Relaxed surfaces of Si11As4 (P-3m1)

Miller indices refer to the conventional cell with roughly a = 3.8 Å, c = 52.9 Å. A slab's termination, or an adsorbate's site, needn't be the most stable one. Unless it was free, the lattice is the bulk crystal's, which may come from another functional.

A (0001) slab (8 As and 22 Si atoms), relaxed in r2SCAN with the first 22 atoms held:
30
Lattice="3.7653 0 0 -1.8826 3.2608 0 0 0 64.5329" pbc="T T F"
Si 0 2.174 13.483
As 0 0 14.528
As 1.883 1.087 18.166
Si 0 2.174 19.212
Si 0 2.174 21.553
Si 0 0 22.37
Si 0 0 24.726
Si 1.883 1.087 25.543
Si 1.883 1.087 27.883
As 0 2.174 28.93
As 1.883 1.087 32.498
Si 0 2.174 33.544
Si 0 2.174 35.885
Si 0 0 36.702
Si 0 0 39.057
Si 1.883 1.087 39.874
Si 1.883 1.087 42.215
As 0 2.174 43.261
As 1.883 1.087 46.829
Si 0 2.174 47.875
Si 0 2.174 50.216
Si 0 0 51.033
As 0 0 6.94
Si 1.883 1.087 7.985
Si 1.883 1.087 10.327
Si 0 2.174 11.141
Si 0 0 53.389
Si 1.883 1.087 54.206
Si 1.883 1.087 56.547
As 0 2.174 57.593

A (10-11) slab (32 As and 88 Si atoms), relaxed in r2SCAN with the first 44 atoms held:
120
Lattice="3.7653 0 0 1.8826 54.3888 0 0 0 27.1121" pbc="T T F"
Si 3.765 42.187 11.231
As 3.765 6.897 11.289
Si 1.883 24.649 11.266
Si 3.765 14.261 11.731
As 1.883 32.013 11.709
As 3.765 50.015 11.701
Si 3.765 16.597 11.872
Si 1.883 36.618 11.985
As 3.765 21.203 12.148
Si 1.883 38.955 12.126
As 1.883 3.201 12.156
Si 1.883 11.029 12.626
Si 3.765 28.567 12.591
As 1.883 46.319 12.568
Si 3.765 30.903 12.731
Si 1.883 13.38 12.767
As 3.765 35.509 13.008
Si 1.883 54.144 13.038
Si 3.765 2.092 13.178
Si 3.765 42.872 13.45
Si 3.765 7.811 13.522
Si 1.883 25.334 13.485
Si 1.883 27.686 13.627
Si 3.765 45.209 13.59
Si 3.765 10.148 13.662
Si 3.765 50.928 13.934
As 3.765 17.511 14.104
Si 3.765 53.265 14.074
Si 1.883 39.64 14.345
Si 3.765 22.117 14.381
As 1.883 6.702 14.544
Si 3.765 24.454 14.521
Si 1.883 41.992 14.486
Si 1.883 14.065 14.986
As 3.765 31.817 14.964
As 1.883 49.82 14.956
Si 1.883 16.402 15.127
Si 3.765 36.423 15.24
As 3.765 3.005 15.411
As 1.883 21.008 15.403
Si 3.765 38.76 15.381
Si 1.883 28.371 15.846
As 3.765 46.123 15.823
Si 3.765 10.833 15.881
Si 1.883 40.716 7.042
Si 1.883 27.165 7.137
As 3.765 17.228 7.408
Si 1.883 0.691 7.516
Si 3.765 9.303 7.623
Si 3.765 25.894 7.668
Si 3.765 44.237 7.682
Si 1.883 42.92 7.845
As 1.883 7.819 7.905
Si 3.765 52.654 7.899
Si 3.765 39.879 8.022
As 3.765 31.205 8.194
As 1.883 51.166 8.271
Si 3.765 23.728 8.404
As 3.765 2.668 8.516
As 1.883 22.24 8.68
Si 1.883 16.876 8.773
Si 1.883 14.588 8.933
As 3.765 46.15 9.138
Si 1.883 28.476 9.163
Si 3.765 11.02 9.3
Si 3.765 38.012 9.333
Si 3.765 13.388 9.408
Si 1.883 30.914 9.541
As 1.883 36.517 9.548
Si 1.883 2.159 9.949
Si 3.765 54.202 9.857
Si 3.765 25.453 10.192
Si 1.883 43.046 10.192
Si 1.883 8.042 10.302
Si 3.765 27.821 10.37
Si 1.883 45.344 10.414
Si 1.883 10.343 10.459
Si 1.883 51.134 10.709
Si 1.883 53.415 10.897
As 1.883 17.795 10.983
Si 3.765 39.769 11.031
Si 1.883 22.349 11.144
Si 1.883 30.671 15.968
Si 3.765 13.251 16.081
As 1.883 35.225 16.129
Si 3.765 53.994 16.215
Si 1.883 1.887 16.403
Si 1.883 7.677 16.698
Si 3.765 25.199 16.742
Si 1.883 42.678 16.653
Si 1.883 44.978 16.81
Si 1.883 9.974 16.92
Si 3.765 27.568 16.92
Si 1.883 50.861 17.164
Si 1.883 53.207 17.255
As 1.883 16.503 17.564
Si 1.883 22.107 17.571
Si 3.765 39.632 17.704
Si 3.765 15.008 17.779
Si 3.765 42.001 17.812
Si 1.883 24.545 17.949
As 3.765 6.871 17.974
Si 1.883 38.432 18.179
Si 1.883 36.144 18.339
As 1.883 30.781 18.432
As 3.765 50.352 18.596
Si 3.765 29.292 18.708
As 1.883 1.854 18.841
As 3.765 21.815 18.918
Si 3.765 13.142 19.09
Si 3.765 0.367 19.213
As 1.883 45.201 19.207
Si 1.883 10.1 19.267
Si 3.765 8.783 19.43
Si 3.765 27.126 19.444
Si 3.765 43.717 19.489
Si 1.883 52.329 19.596
As 3.765 35.793 19.704
Si 1.883 25.855 19.975
Si 1.883 12.304 20.07

A (0001) slab (8 As and 22 Si atoms), relaxed in r2SCAN with the first 22 atoms held:
30
Lattice="3.7653 0 0 -1.8826 3.2608 0 0 0 64.603" pbc="T T F"
Si 0 0 13.5
Si 1.883 1.087 14.317
Si 1.883 1.087 16.657
As 0 2.174 17.704
As 1.883 1.087 21.272
Si 0 2.174 22.318
Si 0 2.174 24.659
Si 0 0 25.476
Si 0 0 27.831
Si 1.883 1.087 28.648
Si 1.883 1.087 30.989
As 0 2.174 32.035
As 0 0 35.673
Si 1.883 1.087 36.719
Si 1.883 1.087 39.06
Si 0 2.174 39.875
Si 0 2.174 42.216
As 0 0 43.261
As 1.883 1.087 46.899
Si 0 2.174 47.945
Si 0 2.174 50.286
Si 0 0 51.103
As 1.883 1.087 6.946
Si 0 2.174 7.99
Si 0 2.174 10.329
Si 0 0 11.145
Si 0 0 53.458
Si 1.883 1.087 54.274
Si 1.883 1.087 56.613
As 0 2.174 57.657

A (10-13) slab (32 As and 88 Si atoms), relaxed in r2SCAN with the first 42 atoms held:
120
Lattice="3.7653 0 0 1.8826 55.1653 0 0 0 26.6217" pbc="T T F"
Si 1.883 12.035 10.978
As 1.883 49.119 11.034
Si 3.765 6.416 11.07
As 3.765 19.877 11.287
Si 3.765 8.72 11.485
As 3.765 45.345 11.458
Si 1.883 41.819 11.927
As 1.883 5.194 11.954
As 1.883 30.663 12.126
Si 1.883 44.123 12.342
As 3.765 1.421 12.379
Si 3.765 38.504 12.434
Si 3.765 27.137 12.595
As 3.765 15.98 12.794
Si 3.765 53.06 12.848
Si 1.883 35.204 12.944
Si 3.765 40.822 12.852
Si 3.765 29.44 13.01
Si 1.883 23.821 13.102
Si 1.883 0.2 13.263
Si 1.883 12.454 13.263
Si 1.883 37.507 13.359
Si 1.883 49.762 13.358
Si 1.883 26.14 13.52
Si 3.765 20.521 13.612
Si 1.883 14.758 13.678
Si 3.765 9.139 13.77
As 3.765 33.981 13.828
Si 1.883 52.066 13.773
Si 3.765 22.825 14.027
Si 3.765 11.457 14.187
As 3.765 48.54 14.243
Si 1.883 5.838 14.279
As 1.883 19.299 14.496
Si 1.883 8.142 14.695
As 1.883 44.767 14.667
Si 3.765 41.241 15.136
As 3.765 4.616 15.164
As 3.765 30.084 15.335
As 1.883 0.843 15.588
Si 1.883 37.926 15.643
Si 3.765 43.545 15.551
Si 3.765 11.07 6.642
Si 1.883 26.42 7.026
Si 1.883 37.372 7.259
Si 3.765 25.101 7.404
As 3.765 35.869 7.365
Si 1.883 10.121 7.511
Si 1.883 54.631 7.477
Si 1.883 52.184 7.578
Si 3.765 13.162 7.701
Si 1.883 14.489 7.701
As 3.765 50.665 7.757
Si 3.765 22.868 7.897
As 1.883 45.382 7.911
As 1.883 21.359 7.986
As 3.765 30.35 8.548
As 3.765 6.605 8.637
Si 1.883 8.117 8.605
As 1.883 1.292 8.686
Si 1.883 38.863 9.134
Si 3.765 42.432 9.135
Si 3.765 44.732 9.148
Si 1.883 27.488 9.187
As 1.883 16.22 9.365
Si 1.883 41.202 9.513
Si 1.883 53.486 9.702
Si 1.883 29.86 9.837
Si 3.765 35.793 9.774
Si 3.765 24.344 9.878
Si 3.765 13.011 10.046
Si 3.765 0.636 10.064
Si 3.765 38.058 10.206
Si 3.765 50.343 10.178
Si 3.765 26.681 10.299
Si 1.883 21.154 10.443
Si 1.883 9.658 10.498
Si 3.765 15.268 10.538
As 1.883 34.537 10.613
Si 3.765 52.583 10.639
Si 1.883 23.428 10.866
Si 1.883 26.533 15.755
As 1.883 15.424 16.009
Si 1.883 52.544 15.983
Si 3.765 34.693 16.084
Si 1.883 40.303 16.124
Si 1.883 28.807 16.179
Si 3.765 23.28 16.323
Si 3.765 11.903 16.416
Si 1.883 54.784 16.444
Si 3.765 36.95 16.575
Si 3.765 49.325 16.558
Si 3.765 25.617 16.744
Si 3.765 14.168 16.848
Si 1.883 20.101 16.785
Si 3.765 51.64 16.919
Si 1.883 8.759 17.109
As 1.883 33.741 17.257
Si 1.883 22.473 17.434
Si 3.765 5.229 17.473
Si 3.765 7.529 17.487
Si 1.883 11.098 17.487
As 1.883 48.669 17.936
Si 1.883 41.844 18.016
As 3.765 43.356 17.985
As 3.765 19.611 18.073
As 1.883 28.602 18.635
As 1.883 4.579 18.711
Si 3.765 27.093 18.725
Si 1.883 35.472 18.921
Si 3.765 36.799 18.92
As 1.883 54.462 18.864
Si 3.765 52.942 19.044
Si 1.883 39.84 19.111
Si 3.765 50.495 19.145
Si 3.765 24.86 19.218
As 3.765 14.093 19.257
Si 1.883 12.589 19.363
Si 1.883 23.541 19.596
Si 3.765 38.891 19.98

A (10-12) slab (32 As and 88 Si atoms), relaxed in r2SCAN with the first 42 atoms held:
120
Lattice="3.7653 0 0 0 54.6813 0 0 0 26.7302" pbc="T T F"
Si 1.883 39.071 11.059
Si 0 30.997 11.184
As 0 50.137 11.294
As 1.883 6.731 11.554
Si 1.883 25.393 11.606
As 0 35.578 11.735
As 0 17.547 11.758
Si 1.883 27.732 11.887
As 1.883 46.395 11.939
As 0 2.989 12.199
Si 0 22.129 12.308
Si 1.883 14.055 12.433
Si 0 24.453 12.588
Si 0 42.902 12.614
Si 1.883 16.379 12.713
Si 0 45.227 12.894
Si 1.883 54.178 12.874
Si 0 10.775 13.134
Si 1.883 1.822 13.153
As 1.883 20.96 13.263
Si 1.883 39.623 13.315
Si 0 13.114 13.415
As 0 31.777 13.467
Si 1.883 41.962 13.596
Si 0 50.915 13.577
Si 1.883 7.51 13.837
Si 0 53.24 13.856
Si 0 36.358 14.018
Si 1.883 9.834 14.116
Si 1.883 28.284 14.143
Si 0 38.682 14.297
Si 1.883 30.608 14.422
As 1.883 49.748 14.531
As 0 6.342 14.791
Si 0 25.005 14.843
As 1.883 17.158 14.996
As 1.883 35.189 14.972
Si 0 27.343 15.124
As 0 46.006 15.177
As 1.883 2.6 15.436
Si 1.883 21.74 15.546
Si 0 13.666 15.671
As 0 32.071 6.805
Si 0 13.001 6.911
Si 1.883 41.833 7.09
Si 0 0.747 7.417
Si 1.883 11.706 7.369
Si 0 40.532 7.542
Si 0 52.985 7.66
Si 0 25.751 7.926
As 1.883 51.478 7.942
Si 1.883 9.507 7.992
Si 1.883 31.61 8.118
Si 0 38.328 8.149
As 0 8.008 8.176
As 1.883 16.978 8.207
Si 1.883 29.305 8.23
As 1.883 36.825 8.334
As 0 45.82 8.386
As 1.883 2.678 8.55
Si 0 28.018 8.49
Si 0 14.184 9.009
Si 1.883 25.156 9.178
Si 1.883 43.021 9.189
Si 0 16.593 9.527
Si 1.883 22.951 9.728
Si 1.883 45.435 9.705
Si 0 54.426 9.704
Si 0 2.081 9.935
Si 1.883 11.1 9.882
As 0 21.534 9.976
Si 0 39.94 10.037
Si 1.883 13.455 10.171
As 1.883 32.276 10.411
Si 0 42.295 10.353
Si 1.883 51.311 10.371
Si 0 7.955 10.638
Si 1.883 53.577 10.694
Si 0 28.655 10.827
Si 1.883 36.782 10.801
Si 0 10.249 10.925
Si 1.883 42.488 15.806
Si 0 15.955 15.929
Si 1.883 24.082 15.903
Si 0 53.841 16.037
Si 1.883 44.781 16.092
As 0 20.461 16.319
Si 0 1.426 16.359
Si 1.883 10.442 16.378
Si 0 39.282 16.559
Si 1.883 12.797 16.694
As 1.883 31.202 16.754
Si 0 41.636 16.849
Si 1.883 50.655 16.795
Si 0 7.302 17.025
Si 0 29.786 17.002
Si 1.883 52.992 17.027
Si 1.883 36.143 17.203
Si 0 9.715 17.541
Si 0 27.581 17.552
Si 1.883 38.553 17.721
Si 1.883 24.718 18.24
As 0 50.058 18.181
As 1.883 6.917 18.344
As 0 15.912 18.396
Si 0 23.432 18.5
As 0 35.759 18.523
Si 1.883 14.409 18.581
Si 0 21.127 18.612
As 1.883 44.729 18.554
Si 0 43.23 18.738
As 0 1.259 18.788
Si 1.883 26.986 18.804
Si 1.883 54.433 19.07
Si 1.883 12.204 19.188
Si 1.883 51.99 19.313
Si 0 41.031 19.362
Si 0 10.904 19.64
Si 1.883 39.736 19.819
As 1.883 20.665 19.926

A (10-12) slab (32 As and 88 Si atoms), relaxed in r2SCAN with the first 42 atoms held:
120
Lattice="3.7653 0 0 0 54.6813 0 0 0 26.7302" pbc="T T F"
Si 1.883 39.071 11.059
Si 0 30.997 11.184
As 0 50.137 11.294
As 1.883 6.731 11.554
Si 1.883 25.393 11.606
As 0 35.578 11.735
As 0 17.547 11.758
Si 1.883 27.732 11.887
As 1.883 46.395 11.939
As 0 2.989 12.199
Si 0 22.129 12.308
Si 1.883 14.055 12.433
Si 0 24.453 12.588
Si 0 42.902 12.614
Si 1.883 16.379 12.713
Si 0 45.227 12.894
Si 1.883 54.178 12.874
Si 0 10.775 13.134
Si 1.883 1.822 13.153
As 1.883 20.96 13.263
Si 1.883 39.623 13.315
Si 0 13.114 13.415
As 0 31.777 13.467
Si 1.883 41.962 13.596
Si 0 50.915 13.577
Si 1.883 7.51 13.837
Si 0 53.24 13.856
Si 0 36.358 14.018
Si 1.883 9.834 14.116
Si 1.883 28.284 14.143
Si 0 38.682 14.297
Si 1.883 30.608 14.422
As 1.883 49.748 14.531
As 0 6.342 14.791
Si 0 25.005 14.843
As 1.883 17.158 14.996
As 1.883 35.189 14.972
Si 0 27.343 15.124
As 0 46.006 15.177
As 1.883 2.6 15.436
Si 1.883 21.74 15.546
Si 0 13.666 15.671
As 0 31.987 5.144
Si 1.883 31.298 6.262
Si 0 13.001 6.914
Si 1.883 41.845 7.096
Si 0 0.744 7.414
Si 1.883 11.706 7.371
Si 0 40.544 7.544
Si 0 26.613 7.658
Si 0 52.985 7.656
As 1.883 51.479 7.938
Si 1.883 9.506 7.994
Si 0 38.337 8.148
As 0 8.005 8.174
As 1.883 16.976 8.2
Si 1.883 30.134 8.287
As 1.883 36.834 8.328
As 0 45.869 8.386
As 1.883 2.67 8.542
Si 1.883 25.661 8.511
Si 0 28.776 8.592
Si 0 14.187 9.012
Si 1.883 43.036 9.194
Si 0 16.591 9.523
Si 1.883 45.444 9.698
Si 0 54.423 9.702
Si 1.883 23.763 9.788
Si 0 2.078 9.936
Si 1.883 11.098 9.882
As 0 22.236 9.872
As 1.883 31.909 9.986
Si 0 39.943 10.038
Si 1.883 13.454 10.171
Si 0 42.3 10.351
Si 1.883 51.31 10.369
Si 0 7.954 10.637
Si 1.883 53.576 10.694
Si 1.883 36.782 10.796
Si 0 10.247 10.926
Si 0 28.686 10.914
Si 1.883 24.051 15.817
Si 1.883 42.489 15.805
Si 0 15.955 15.935
Si 0 53.842 16.036
Si 1.883 44.783 16.094
Si 0 1.427 16.362
Si 1.883 10.437 16.379
Si 0 39.283 16.559
Si 1.883 12.794 16.693
As 0 20.827 16.745
Si 0 41.639 16.848
Si 1.883 50.659 16.794
Si 0 28.974 16.942
As 1.883 30.501 16.858
Si 0 7.292 17.033
Si 1.883 52.995 17.029
Si 1.883 36.146 17.207
Si 0 9.7 17.536
Si 1.883 38.55 17.719
Si 1.883 23.961 18.138
Si 0 27.076 18.219
As 0 50.066 18.189
As 1.883 6.868 18.344
As 0 15.903 18.402
Si 0 22.602 18.444
As 0 35.761 18.53
Si 1.883 14.399 18.582
As 1.883 44.731 18.556
Si 0 43.231 18.737
As 0 1.258 18.792
Si 1.883 26.124 19.072
Si 1.883 54.433 19.074
Si 1.883 12.192 19.187
Si 1.883 51.993 19.317
Si 0 41.031 19.359
Si 0 10.892 19.634
Si 1.883 39.736 19.816
Si 0 21.439 20.468
As 1.883 20.75 21.586
